Relaxed structures from a DFT study of one Ga atom on free-standing monolayer h-BN with a single B vacancy whose 3 rim atoms are replaced by O

They can include metastable forms and reference structures, such as a clean host or a free molecule. Learned potentials proposed many of the starting structures, and made any amorphous part.

A slab (B35GaN33O3, net moment 1 μB), relaxed in r2SCAN+rVV10:
72
Lattice="14.9964 0 0 -7.4982 12.9873 0 0 0 14" pbc="T T F"
O 6.157 12.215 5.697
B 6.218 10.847 5.821
B 5.003 12.951 5.819
B 4.998 0 5.941
B 7.495 0 5.91
N 4.984 1.441 5.937
N 7.495 1.443 5.908
N 10.006 1.44 5.884
N 12.534 1.417 5.882
B 11.268 2.148 5.887
B 3.721 2.15 5.949
B 6.239 2.163 5.92
B 8.75 2.162 5.897
N -1.253 3.613 5.929
N 3.738 3.598 5.936
N 6.243 3.606 5.912
N 8.746 3.606 5.897
N 11.251 3.597 5.897
B -0.004 4.337 5.943
B 2.497 4.33 5.939
B 4.991 4.324 5.919
B 7.494 4.328 5.902
B 9.997 4.323 5.896
B 12.492 4.33 5.905
N -2.505 5.771 5.901
N -0.004 5.775 5.923
N 2.496 5.772 5.921
N 4.996 5.771 5.908
N 7.494 5.774 5.897
N 9.993 5.771 5.895
B -1.255 6.494 5.911
B 1.247 6.494 5.919
B 3.746 6.493 5.91
B 6.246 6.499 5.896
B 8.742 6.498 5.896
B 11.242 6.492 5.898
N -3.753 7.935 5.902
N -1.254 7.936 5.908
N 1.245 7.936 5.909
N 3.745 7.935 5.898
N 6.249 7.947 5.883
N 8.739 7.947 5.897
B -2.503 8.656 5.911
B -0.004 8.657 5.91
B 2.495 8.656 5.898
B 4.994 8.658 5.884
B 7.493 8.687 5.886
B 9.994 8.655 5.905
N -4.997 10.097 5.931
N -2.5 10.098 5.925
N -0.004 10.1 5.909
N 2.491 10.098 5.886
N 4.988 10.097 5.856
N 7.494 10.148 5.88
B -3.746 10.818 5.945
B -1.252 10.822 5.92
B 1.244 10.822 5.898
B 3.738 10.818 5.864
N -1.253 12.265 5.922
N 1.245 12.265 5.898
N 3.739 12.261 5.855
B 2.495 12.985 5.883
N 2.457 1.42 5.98
B -1.23 2.175 5.961
B 1.222 2.178 6.025
N 1.245 3.614 5.961
B -6.231 10.836 5.961
N -3.747 12.261 5.964
B -5.003 12.959 6.027
O -0.007 1.54 6.09
O -6.169 12.212 6.09
Ga 0.188 0.076 8.303

A slab (B35GaN33O3, net moment 1 μB), relaxed in r2SCAN+rVV10:
72
Lattice="14.9964 0 0 -7.4982 12.9873 0 0 0 14" pbc="T T F"
Ga 14.811 0.102 5.698
O -0.003 1.536 7.906
O 6.158 12.207 7.905
N 12.528 1.415 8.015
B 11.264 2.145 8.045
B -1.233 2.172 7.968
B 1.22 2.17 8.04
N -1.257 3.608 8.032
B 6.22 10.831 8.035
N 3.736 12.256 8.033
B 4.992 12.953 7.968
N 2.451 1.412 8.122
N 4.979 1.435 8.119
N 7.491 1.438 8.09
N 10.002 1.435 8.058
B 3.717 2.143 8.116
B 6.235 2.157 8.103
B 8.746 2.157 8.075
N 1.242 3.608 8.071
N 3.734 3.591 8.106
N 6.239 3.6 8.102
N 8.742 3.6 8.081
N 11.247 3.592 8.055
B -0.007 4.331 8.053
B 2.494 4.324 8.097
B 4.988 4.318 8.105
B 7.491 4.323 8.093
B 9.994 4.319 8.072
B 12.488 4.325 8.052
N -2.507 5.766 8.07
N -0.007 5.77 8.072
N 2.493 5.766 8.1
N 4.993 5.765 8.104
N 7.491 5.768 8.098
N 9.989 5.766 8.083
B -1.258 6.489 8.074
B 1.244 6.489 8.088
B 3.743 6.487 8.102
B 6.244 6.493 8.101
B 8.739 6.494 8.096
B 11.239 6.487 8.082
N -3.756 7.93 8.095
N -1.256 7.93 8.086
N 1.243 7.93 8.09
N 3.742 7.929 8.098
N 6.246 7.942 8.1
N 8.736 7.942 8.11
B 4.991 8.65 8.092
B -2.506 8.651 8.096
B -0.007 8.652 8.087
B 2.492 8.65 8.088
B 7.492 8.681 8.109
B 9.992 8.652 8.111
N -4.999 10.092 8.141
N -2.502 10.093 8.112
N -0.007 10.095 8.089
N 2.489 10.093 8.074
N 4.986 10.092 8.067
N 7.492 10.143 8.115
B -3.749 10.812 8.135
B -1.255 10.817 8.1
B 1.241 10.817 8.078
B 3.735 10.813 8.052
N -3.75 12.255 8.146
N -1.256 12.26 8.102
N 1.242 12.26 8.076
B -2.506 12.98 8.118
B -0.008 12.982 8.088
B 2.49 12.982 8.055
B -6.229 10.841 8.178
B -5.014 12.945 8.181
O -6.168 12.209 8.302
